Relaxed structures from a DFT study of these cases:
- an O vacancy with added F near the interface of amorphous Al2O3 on amorphous In3GaZn2O8
- an O vacancy near the interface of amorphous Al2O3 on amorphous In3GaZn2O8

They can include metastable forms and reference structures, such as a clean host or a free molecule. Learned potentials proposed many of the starting structures, and made any amorphous part.

A periodic cell (Al52Ga10In30O157Zn20, charge +2), relaxed in HSE06:
269
Lattice="11 0 0 0 11 0 0 0 26.1985" pbc="T T T"
In 8.339 3.534 0.163
O 0.309 7.65 0.393
O 0.021 10.48 0.489
O 5.76 6.973 0.578
Zn 3.639 0.332 0.734
In 2.599 3.714 0.667
O 9.181 5.172 0.989
O 5.975 3.105 1.14
Ga 5.778 5.08 1.058
In 3.742 7.407 1.074
In 9.722 8.997 1.193
Zn 7.716 0.787 1.415
O 3.903 5.175 1.423
In 0.064 5.87 1.472
Zn 0.006 2.228 1.63
O 9.057 2.246 1.662
O 3.232 9.6 1.676
Zn 1.354 10.075 1.814
O 3.29 2.002 1.915
O 0.971 3.898 2.199
O 6.077 0.147 2.322
O 9.36 7.432 2.493
O 8.834 10.496 2.523
O 0.869 0.812 2.746
Zn 8.386 5.693 2.699
In 5.332 2.038 2.793
O 6.457 5.568 2.812
O 3.91 7.267 3.095
Zn 4.236 5.138 3.434
Ga 2.393 1.552 3.524
O 0.642 6.484 3.479
O 0.236 9.377 3.527
Zn 8.873 2.766 3.556
In 4.211 9.403 3.573
Ga 10.22 10.955 3.719
O 7.183 1.958 3.94
O 9.47 4.534 3.985
Ga 10.216 7.651 4.114
O 3.69 0.384 4.216
O 4.739 3.44 4.179
O 6.103 8.906 4.161
In 7.222 10.659 4.185
In 0.695 4.393 4.285
Zn 2.35 7.058 4.3
O 10.028 1.541 4.584
In 6.479 6.904 4.631
O 2.714 5.235 4.785
O 1.819 2.588 4.915
O 8.555 7.147 5.072
O 2.938 8.691 5.182
Zn 1.173 9.454 5.325
O 9.002 10.214 5.405
In 6.332 2.907 5.602
O 6.889 5.005 5.684
O 10.891 8.04 5.838
Zn 4.399 0.513 6.044
O 6.441 0.471 6.008
In 9 4.978 6.067
In 3.143 3.894 6.247
O 0.152 4.879 6.221
O 5.125 6.902 6.225
In 9.169 1.091 6.474
Zn 1.196 1.586 6.559
O 4.558 2.387 6.61
O 8.124 2.969 6.745
O 1.151 10.642 6.8
In 8.972 8.398 6.854
Zn 0.423 6.553 7.094
In 3.908 8.255 7.104
Zn 5.87 5.474 7.314
O 10.617 2.094 7.462
O 4.353 10.276 7.558
O 9.423 6.388 7.651
O 2.156 2.815 7.763
O 1.826 7.765 7.826
O 7.221 8.733 7.889
In 6.477 10.753 8.025
O 4.185 4.708 8.069
Ga 0.972 9.476 8.19
O 8.412 0.539 8.374
In 4.032 2.522 8.707
O 10.221 9.097 8.71
In 7.786 2.794 8.848
O 5.987 1.713 8.933
O 6.84 4.842 8.91
In 0.381 3 9.127
O 4.415 8.013 9.178
Zn 8.668 5.588 9.26
O 9.443 3.83 9.711
Zn 2.269 7.529 9.8
In 6.582 8.114 9.8
O 1.864 9.635 9.797
In 4.008 10.068 9.854
O 3.342 1.015 9.954
In 4.802 5.232 10.044
O 6.125 10.134 10.129
In 9.272 0.129 10.214
O 10.938 1.266 10.283
Ga 10.149 8.074 10.307
O 1.814 3.803 10.378
O 8.504 7.212 10.378
O 0.518 6.93 10.592
Zn 1.596 0.439 10.652
O 4.598 3.278 10.706
Zn 5.95 1.681 10.938
O 7.973 1.701 10.878
O 3.202 6.354 11.037
O 5.994 6.54 11.115
O 9.846 9.531 11.487
Ga 2.967 2.875 11.583
In 1.397 5.376 11.828
In 9.174 3.018 11.897
O 3.721 9.552 12.012
Zn 7.835 6.462 12.146
O 2.106 1.396 12.287
In 4.473 7.501 12.295
O 10.837 4.021 12.387
O 7.904 4.585 12.587
O 5.359 1.238 12.696
O 6.204 8.556 12.748
O 2.892 4.2 12.846
Zn 5.51 10.349 12.835
O 10.021 1.445 13.293
Ga 9.911 9.008 13.29
O 8.685 7.63 13.492
Ga 0.841 1.495 13.578
In 2.467 9.477 13.672
O 0.616 8.445 13.754
O 0.849 5.735 13.963
O 3.404 7.554 14.021
Al 10.933 4.276 14.105
Ga 5.899 2.081 14.208
O 5.668 3.921 14.264
Al 7.515 4.262 14.28
O 7.706 2.458 14.447
Zn 3.843 4.538 14.383
O 1.389 0.03 14.562
In 7.115 8.525 14.608
O 0.911 2.947 14.718
O 6.351 10.474 14.695
O 9.421 9.982 14.814
Al 0.735 7.127 14.945
O 9.418 4.56 14.952
In 9.133 1.125 15.205
O 7.265 5.741 15.364
O 3.033 9.401 15.754
O 5.243 1.601 15.925
O 4.042 5.795 15.946
Al 8.972 5.984 15.932
O 10.189 7.29 15.858
Al 3.621 7.653 15.867
O 5.602 7.709 15.978
O 1.901 6.88 16.22
Al 6.143 0.093 16.3
O 2.989 3.558 16.296
Al 9.755 9.002 16.289
Al 1.806 10.579 16.27
Al 5.765 5.885 16.41
Al 1.184 2.692 16.46
O 8.066 8.53 16.624
O 10.357 2.129 16.69
Al 2.385 5.22 16.745
O 7.819 0.455 16.8
O 1.972 1.199 16.93
Al 4.535 2.901 16.942
O 0.27 9.771 16.935
O 0.642 4.318 17.132
O 5.734 4.208 17.242
O 5.486 9.887 17.416
Al 9.771 3.599 17.496
O 8.889 5.173 17.506
Al 6.53 8.315 17.494
O 8.038 2.917 17.907
O 3.835 7.781 17.916
O 6.635 6.437 17.977
Al 7.274 4.502 18.109
O 2.577 10.313 18.234
Al 4.066 9.446 18.348
Al 7.917 1.251 18.364
O 4.182 2.042 18.425
O 2.533 5.347 18.506
Al 2.508 1.186 18.727
Al 0.817 9.67 18.664
O 1.425 2.627 18.964
Al 2.678 7.009 18.99
Al 1.079 4.421 19.116
O 6.469 0.622 19.195
O 1.298 8.047 19.151
O 10.158 3.538 19.313
O 6.805 8.58 19.253
O 10.139 9.13 19.275
O 9.325 0.925 19.402
O 10.982 5.79 19.477
O 0.781 0.249 19.599
Al 10.878 1.897 19.616
Al 7.191 6.858 19.697
Al 5.05 1.56 19.907
O 7.491 4.805 19.88
Al 10.659 7.487 19.911
Al 9.405 5.119 20.068
O 8.896 6.883 20.116
O 4.522 9.418 20.164
Al 6.379 10.03 20.288
Al 9.489 10.387 20.276
O 3.363 0.937 20.413
O 3.303 6.885 20.653
O 5.843 6.413 20.827
O 5.867 2.875 20.868
O 1.745 4.445 20.999
O 7.973 10.243 21.08
Al 6.051 4.659 21.208
Al 4.794 7.825 21.284
O 5.569 0.41 21.433
O 0.397 1.93 21.369
Al 0.963 0.216 21.476
Al 3.817 10.566 21.501
O 0.274 7.405 21.596
O 2.125 9.869 21.56
Al 2.9 5.564 21.75
O 10.454 10.37 21.728
O 9.71 4.84 21.849
O 6.17 8.775 21.943
Al 1.367 3.136 22.12
Al 6.393 1.806 22.221
O 4.281 4.533 22.182
Al 1.781 8.219 22.34
Al 0.134 5.852 22.612
Al 7.595 9.47 22.6
O 7.08 4.618 22.7
O 3.667 8.266 22.669
O 8.109 2.091 22.757
Al 8.68 3.83 22.882
O 1.925 6.395 23.036
O 2.705 2.372 23.05
O 0.666 4.152 23.34
O 9.062 8.851 23.357
Al 10.567 9.939 23.417
O 3.959 10.863 23.351
O 0.993 0.353 23.467
Al 4.085 3.376 23.531
O 5.557 2.392 23.66
O 7.022 10.798 23.717
O 0.856 8.742 23.878
Al 2.616 0.809 23.955
Al 6.449 5.487 24.097
O 4.924 6.209 24.077
Al 8.265 1.006 24.214
O 10.495 6.511 24.228
Al 4.145 7.701 24.243
O 7.488 6.843 24.392
Al 5.365 10.614 24.418
O 9.785 0.215 24.499
O 9.335 3.838 24.518
Al 9.084 7.531 24.517
O 5.4 8.894 24.932
Al 0.072 3.952 24.951
Al 1.067 7.29 24.997
O 3.974 3.333 25.309
Al 0.392 0.646 25.378
O 2.837 7.563 25.437
O 6.557 4.444 25.514
O 2.218 0.664 25.632
O 7.501 1.718 25.632
Al 5.662 2.479 25.587
O 5.095 0.728 25.737
Al 6.708 7.879 25.655
O 0.253 2.398 25.823
O 1.116 5.035 25.924
O 8.361 8.461 25.945

A periodic cell (Al52Ga10In30O157Zn20, charge +1, net moment 1 μB), relaxed in HSE06:
269
Lattice="11 0 0 0 11 0 0 0 26.1985" pbc="T T T"
O 7.502 9.503 0.185
In 8.288 3.5 0.285
O 5.646 7.092 0.54
In 2.623 3.775 0.626
O 0.939 7.664 0.578
O 10.873 10.444 0.671
Zn 3.5 0.329 0.778
O 9.372 5.106 0.995
Ga 5.804 5.216 1.047
In 9.344 9.041 1.022
Zn 7.188 0.192 1.137
O 5.994 3.144 1.101
In 3.613 7.419 1.06
O 3.931 5.201 1.411
In 0.147 6.012 1.529
Zn 1.224 9.41 1.603
O 3.169 9.562 1.638
O 9.13 2.26 1.696
Zn 10.981 2.645 1.712
O 3.278 2.054 1.884
O 1.112 4.145 2.215
O 5.739 0.093 2.445
O 9.456 7.46 2.368
O 8.673 10.51 2.541
O 0.814 1.052 2.555
O 6.575 5.638 2.735
Zn 8.501 5.674 2.684
In 5.319 2.117 2.76
O 3.881 7.274 3.096
Ga 10.31 0.135 3.223
Zn 4.126 5.181 3.422
Ga 2.317 1.592 3.471
O 0.21 9.473 3.479
In 4.23 9.496 3.511
Zn 8.83 2.686 3.567
O 0.613 6.587 3.579
O 7.11 1.937 3.922
O 9.494 4.467 3.992
Ga 10.184 7.792 4.089
O 6.092 8.913 4.15
O 4.729 3.517 4.154
In 7.23 10.673 4.242
O 3.47 0.374 4.259
In 0.685 4.489 4.327
Zn 2.348 7.145 4.345
O 9.939 1.36 4.532
In 6.46 6.908 4.575
O 2.681 5.306 4.84
O 1.761 2.652 4.879
O 8.558 7.143 4.968
O 2.934 8.771 5.188
Zn 1.147 9.568 5.265
In 6.293 2.884 5.604
O 6.872 5.005 5.661
O 8.732 10.132 5.679
O 10.848 8.147 5.839
Zn 4.279 0.524 6.033
O 6.287 0.502 5.989
In 8.972 4.965 6.046
O 5.133 6.932 6.219
In 3.109 3.935 6.26
O 0.119 4.911 6.27
In 9.202 1.015 6.472
Zn 1.178 1.619 6.516
O 4.493 2.415 6.59
O 8.111 2.929 6.704
O 1.112 10.683 6.806
In 8.883 8.396 6.866
Zn 0.372 6.63 7.042
In 3.897 8.283 7.091
Zn 5.858 5.491 7.292
O 10.593 2.118 7.427
O 9.346 6.416 7.617
O 4.298 10.306 7.588
O 2.126 2.83 7.757
O 1.797 7.786 7.819
O 7.144 8.729 7.962
In 6.444 10.761 7.989
O 4.168 4.726 8.068
Ga 0.936 9.487 8.169
O 8.373 0.564 8.389
In 4.011 2.532 8.695
O 10.191 9.121 8.746
In 7.784 2.773 8.814
O 5.962 1.72 8.911
O 6.82 4.828 8.889
In 0.36 3.01 9.101
Zn 8.626 5.601 9.239
O 4.361 8.036 9.195
O 9.424 3.841 9.689
Zn 2.273 7.529 9.783
O 1.826 9.662 9.786
In 3.961 10.1 9.845
In 6.544 8.152 9.864
O 3.295 1.061 9.979
In 4.809 5.22 10.036
In 9.251 0.103 10.2
O 6.072 10.181 10.164
O 10.886 1.295 10.287
Ga 10.148 8.069 10.319
O 1.8 3.779 10.374
O 8.499 7.207 10.392
Zn 1.537 0.443 10.648
O 0.526 6.932 10.602
O 4.599 3.272 10.7
Zn 5.948 1.663 10.922
O 7.962 1.69 10.881
O 3.197 6.332 11.033
O 5.99 6.527 11.12
O 9.84 9.527 11.505
Ga 2.963 2.827 11.558
In 1.404 5.35 11.819
In 9.191 2.997 11.867
O 3.703 9.539 12.012
Zn 7.848 6.431 12.142
O 2.082 1.364 12.291
In 4.458 7.49 12.284
O 10.838 4.004 12.393
O 7.917 4.56 12.594
O 5.352 1.232 12.695
O 6.198 8.551 12.728
O 2.888 4.151 12.839
Zn 5.507 10.344 12.801
O 10.023 1.438 13.314
Ga 9.911 8.99 13.299
O 8.678 7.614 13.498
Ga 0.843 1.472 13.6
In 2.464 9.457 13.675
O 0.615 8.419 13.761
O 0.861 5.706 13.966
O 3.409 7.529 14.021
Al 10.943 4.246 14.113
Ga 5.893 2.057 14.217
O 5.67 3.899 14.266
Al 7.52 4.232 14.283
Zn 3.845 4.511 14.367
O 7.699 2.432 14.474
O 1.39 0.003 14.579
In 7.104 8.509 14.599
O 0.923 2.923 14.74
O 6.345 10.457 14.692
O 9.431 9.964 14.824
Al 0.744 7.098 14.946
O 9.429 4.529 14.966
In 9.138 1.107 15.218
O 7.271 5.708 15.367
O 3.047 9.373 15.752
O 5.242 1.577 15.943
O 4.051 5.764 15.941
Al 8.975 5.958 15.936
O 10.198 7.26 15.858
Al 3.63 7.624 15.866
O 5.614 7.679 15.978
O 1.913 6.854 16.219
Al 6.146 0.068 16.302
O 2.998 3.529 16.322
Al 9.768 8.972 16.29
Al 1.822 10.547 16.28
Al 5.774 5.853 16.415
Al 1.204 2.666 16.487
O 8.077 8.5 16.618
O 10.372 2.099 16.71
Al 2.392 5.195 16.749
O 7.82 0.429 16.806
O 2 1.165 16.936
O 0.288 9.73 16.939
Al 4.54 2.873 16.974
O 0.646 4.304 17.129
O 5.741 4.184 17.26
O 5.503 9.855 17.418
Al 9.777 3.581 17.489
O 8.892 5.152 17.512
Al 6.549 8.286 17.497
O 8.044 2.891 17.906
O 3.853 7.746 17.916
O 6.648 6.41 17.984
Al 7.281 4.474 18.131
O 2.6 10.272 18.238
Al 7.917 1.226 18.371
Al 4.09 9.409 18.359
O 4.199 2.025 18.47
O 2.541 5.316 18.512
Al 2.521 1.151 18.741
Al 0.841 9.626 18.669
O 1.438 2.608 18.934
Al 2.71 6.973 19.006
Al 1.083 4.394 19.113
O 1.315 7.996 19.148
O 6.474 0.606 19.214
O 10.167 3.515 19.301
O 6.84 8.558 19.254
O 10.162 9.097 19.284
O 9.332 0.89 19.392
O 10.992 5.755 19.489
O 0.793 0.234 19.553
Al 10.881 1.873 19.586
Al 7.216 6.833 19.7
O 7.521 4.766 19.904
Al 10.677 7.453 19.918
Al 5.061 1.536 19.966
Al 9.415 5.084 20.081
O 8.916 6.855 20.126
O 4.556 9.374 20.162
Al 6.389 10 20.302
Al 9.493 10.356 20.277
O 3.355 0.893 20.439
O 3.36 6.822 20.653
O 5.888 6.381 20.829
O 5.916 2.84 20.957
O 1.744 4.419 21.031
O 7.981 10.241 21.091
O 0.404 1.914 21.322
Al 6.103 4.649 21.309
Al 4.845 7.778 21.307
Al 0.978 0.178 21.417
O 5.564 0.362 21.442
O 2.097 9.78 21.444
Al 3.787 10.481 21.513
O 0.284 7.358 21.607
O 10.453 10.336 21.721
Al 2.938 5.518 21.75
O 9.736 4.811 21.857
O 6.223 8.749 21.96
Al 1.345 3.096 22.145
O 4.321 4.508 22.213
Al 6.448 1.705 22.273
Al 1.771 8.205 22.341
Al 0.186 5.79 22.585
O 3.666 8.335 22.599
Al 7.614 9.508 22.637
O 8.153 2.108 22.789
O 7.174 4.723 22.8
Al 8.719 3.831 22.938
O 1.97 6.36 23.032
O 2.693 2.387 23.098
O 1.052 0.298 23.261
O 3.915 10.91 23.344
O 0.635 4.113 23.36
Al 4.123 3.33 23.524
O 9.09 8.979 23.484
Al 10.688 10.032 23.451
O 5.579 2.329 23.694
O 7.018 10.91 23.661
O 5.197 6.424 23.797
O 0.872 8.687 23.911
Al 2.532 0.797 23.95
Al 4.245 7.773 24.142
Al 6.66 5.703 24.199
O 10.576 6.432 24.238
Al 8.316 1.051 24.267
Al 5.337 10.723 24.39
Al 9.314 7.597 24.532
O 9.899 0.343 24.57
O 9.316 3.807 24.595
O 7.647 7.109 24.758
O 5.323 9.02 24.837
Al 0.044 4.055 24.996
Al 1.257 7.11 24.999
O 4.024 3.374 25.298
O 3 7.451 25.301
O 2.089 0.577 25.616
Al 5.642 2.448 25.617
O 6.656 4.65 25.6
Al 0.299 0.735 25.729
O 7.452 1.699 25.655
O 5.038 0.727 25.802
O 1.188 5.168 25.84
Al 6.572 8.182 25.778
O 0.366 2.536 25.92

A periodic cell (Al52Ga10In30O157Zn20), relaxed in HSE06:
269
Lattice="11 0 0 0 11 0 0 0 26.1985" pbc="T T T"
In 8.241 3.527 0.272
O 7.453 9.454 0.264
O 5.515 7.106 0.398
In 2.599 3.789 0.603
O 1.151 7.637 0.667
In 9.445 8.821 0.686
Zn 3.553 0.333 0.822
O 10.75 10.537 0.885
O 9.363 5.104 0.988
Ga 5.755 5.279 0.981
O 6.021 3.225 1.062
In 3.473 7.431 1.068
O 3.894 5.219 1.41
In 0.122 6.064 1.543
Zn 7.016 10.778 1.492
O 9.123 2.282 1.687
Zn 10.942 2.76 1.731
Zn 1.175 9.433 1.675
O 3.106 9.568 1.66
O 3.249 2.113 1.893
O 1.105 4.226 2.216
O 5.38 0.132 2.357
O 9.488 7.472 2.367
O 0.774 1.165 2.57
In 5.306 2.192 2.701
O 6.559 5.734 2.67
Zn 8.491 5.705 2.666
O 8.539 10.467 2.696
Ga 10.246 0.15 3.058
O 3.902 7.304 3.106
Zn 4.127 5.227 3.411
Ga 2.289 1.635 3.479
O 0.19 9.525 3.508
In 4.191 9.556 3.517
Zn 8.791 2.663 3.559
O 0.616 6.63 3.613
O 7.045 1.894 3.892
O 9.468 4.463 3.983
O 4.74 3.56 4.139
Ga 10.176 7.85 4.087
O 6.083 8.997 4.137
O 3.335 0.376 4.343
In 0.683 4.538 4.323
Zn 2.355 7.183 4.348
In 7.314 10.667 4.427
O 9.846 1.291 4.496
In 6.454 6.971 4.538
O 1.752 2.707 4.895
O 2.693 5.346 4.855
O 8.543 7.2 4.981
O 2.928 8.795 5.22
Zn 1.14 9.631 5.261
In 6.293 2.905 5.577
O 6.867 5.029 5.631
O 10.849 8.181 5.857
O 8.729 10.143 5.875
Zn 4.262 0.544 6.05
O 6.269 0.528 6.039
In 8.966 4.983 6.027
O 5.188 6.999 6.232
In 3.116 3.962 6.255
O 0.113 4.941 6.263
In 9.272 1.048 6.499
Zn 1.217 1.647 6.525
O 4.502 2.443 6.585
O 8.11 2.942 6.688
O 1.083 10.718 6.834
In 8.894 8.373 6.93
Zn 0.393 6.655 7.013
In 3.907 8.308 7.104
Zn 5.879 5.52 7.274
O 10.627 2.208 7.406
O 9.347 6.404 7.628
O 4.31 10.33 7.617
O 2.152 2.855 7.772
O 1.807 7.8 7.834
O 7.162 8.75 8.042
In 6.475 10.777 8.018
O 4.187 4.76 8.056
Ga 0.937 9.495 8.175
O 8.401 0.618 8.419
In 4.033 2.55 8.694
In 7.796 2.789 8.806
O 10.202 9.121 8.776
O 5.977 1.735 8.92
O 6.83 4.837 8.878
In 0.377 3.034 9.116
O 4.368 8.058 9.219
Zn 8.629 5.606 9.252
O 9.43 3.846 9.705
Zn 2.289 7.542 9.795
O 1.833 9.68 9.793
In 6.551 8.182 9.933
In 3.965 10.121 9.853
O 3.304 1.089 9.995
In 4.825 5.233 10.024
In 9.26 0.112 10.225
O 6.073 10.219 10.207
O 10.897 1.306 10.278
Ga 10.166 8.071 10.344
O 1.818 3.785 10.386
O 8.518 7.207 10.414
O 0.548 6.94 10.629
Zn 1.543 0.454 10.659
O 4.618 3.288 10.696
Zn 5.965 1.673 10.93
O 7.973 1.687 10.914
O 3.213 6.332 11.034
O 6.006 6.516 11.132
O 9.853 9.533 11.524
Ga 2.986 2.819 11.559
In 1.429 5.348 11.835
In 9.21 2.993 11.88
O 3.712 9.532 12.018
Zn 7.872 6.415 12.151
O 2.093 1.363 12.301
In 4.472 7.482 12.291
O 10.859 3.997 12.4
O 7.931 4.55 12.598
O 5.341 1.242 12.695
O 6.222 8.556 12.696
O 2.912 4.141 12.845
Zn 5.519 10.35 12.776
O 10.048 1.435 13.329
Ga 9.929 8.984 13.313
O 8.691 7.608 13.501
Ga 0.869 1.46 13.626
In 2.479 9.443 13.683
O 0.631 8.402 13.761
O 0.878 5.696 13.968
O 3.427 7.508 14.023
Al 10.97 4.231 14.122
Ga 5.899 2.053 14.219
O 5.682 3.894 14.266
Al 7.532 4.215 14.284
Zn 3.848 4.493 14.391
O 7.71 2.417 14.466
In 7.113 8.506 14.586
O 1.403 10.982 14.59
O 6.361 10.455 14.665
O 0.959 2.919 14.753
O 9.45 9.954 14.833
O 9.449 4.512 14.964
Al 0.76 7.085 14.953
In 9.155 1.101 15.228
O 7.288 5.684 15.368
O 3.067 9.353 15.744
O 5.252 1.564 15.94
Al 8.99 5.941 15.935
O 10.212 7.242 15.856
Al 3.646 7.607 15.877
O 4.064 5.749 15.956
O 5.631 7.652 15.956
O 1.931 6.845 16.219
Al 6.16 0.055 16.284
O 3.016 3.524 16.346
Al 9.781 8.954 16.296
Al 1.844 10.523 16.301
Al 5.788 5.826 16.415
Al 1.236 2.659 16.511
O 8.086 8.475 16.6
O 10.403 2.088 16.703
O 7.833 0.405 16.792
Al 2.407 5.196 16.782
O 2.027 1.15 16.927
O 0.305 9.693 16.944
Al 4.545 2.84 16.997
O 0.672 4.308 17.131
O 5.75 4.152 17.261
O 5.514 9.832 17.368
Al 9.796 3.563 17.481
O 8.91 5.13 17.506
Al 6.55 8.273 17.476
O 8.065 2.858 17.858
O 3.888 7.733 17.923
O 6.664 6.38 17.97
Al 7.302 4.435 18.114
O 2.599 10.241 18.202
Al 7.911 1.202 18.365
Al 4.115 9.411 18.352
O 4.194 1.979 18.48
O 2.57 5.319 18.545
Al 0.873 9.583 18.679
Al 2.514 1.118 18.754
O 1.438 2.591 18.901
Al 1.11 4.376 19.127
Al 2.802 6.966 19.084
O 6.471 0.59 19.197
O 1.363 7.952 19.17
O 6.857 8.545 19.219
O 10.169 3.485 19.287
O 10.19 9.063 19.282
O 9.338 0.855 19.363
O 0.806 0.221 19.519
O 0.003 5.72 19.493
Al 10.88 1.845 19.562
Al 7.225 6.841 19.669
O 7.559 4.673 19.88
Al 10.695 7.418 19.908
Al 5.042 1.467 19.982
Al 9.42 5.047 20.066
O 8.921 6.818 20.088
O 4.561 9.489 20.081
Al 6.35 9.949 20.297
Al 9.484 10.323 20.261
O 3.316 0.877 20.471
O 3.443 6.763 20.741
O 5.96 6.29 20.802
O 5.912 2.797 20.933
O 1.751 4.359 21.02
O 7.966 10.216 21.057
Al 6.172 4.566 21.24
O 0.39 1.891 21.296
Al 0.979 0.158 21.393
O 2.05 9.73 21.376
O 5.571 0.336 21.451
Al 3.762 10.386 21.502
O 0.272 7.336 21.599
Al 4.969 7.489 21.681
O 10.437 10.339 21.705
O 9.722 4.796 21.845
Al 2.919 5.45 21.774
O 6.246 8.718 21.926
Al 1.318 3.056 22.151
Al 6.465 1.671 22.254
O 4.309 4.469 22.254
Al 1.758 8.191 22.323
Al 0.153 5.782 22.582
O 3.643 8.43 22.59
Al 7.63 9.504 22.619
O 8.172 2.103 22.747
O 7.155 4.707 22.772
Al 8.708 3.827 22.94
O 1.955 6.341 23.019
O 2.636 2.351 23.136
O 1.051 0.254 23.221
O 0.619 4.102 23.347
O 3.883 10.91 23.34
O 5.216 6.65 23.423
O 9.102 8.968 23.443
Al 10.688 10.019 23.445
Al 4.09 3.257 23.512
O 5.543 2.269 23.648
O 7.043 10.913 23.65
O 0.888 8.664 23.906
Al 2.488 0.749 23.983
Al 6.584 5.772 24.079
Al 4.212 7.888 24.148
O 10.555 6.415 24.208
Al 8.335 1.072 24.257
Al 5.336 10.804 24.358
O 9.917 0.339 24.618
O 9.309 3.826 24.59
Al 9.302 7.605 24.56
O 7.567 7.159 24.651
O 5.313 9.091 24.819
Al 0.027 4.073 24.988
Al 1.264 7.059 24.963
O 3.017 7.367 25.241
O 4.02 3.391 25.279
O 7.428 1.866 25.504
O 6.547 4.744 25.498
Al 5.661 2.475 25.573
O 2.026 0.512 25.654
Al 6.54 8.204 25.748
O 5.006 0.781 25.772
O 1.168 5.198 25.815
Al 0.254 0.752 25.852
O 0.384 2.57 25.943
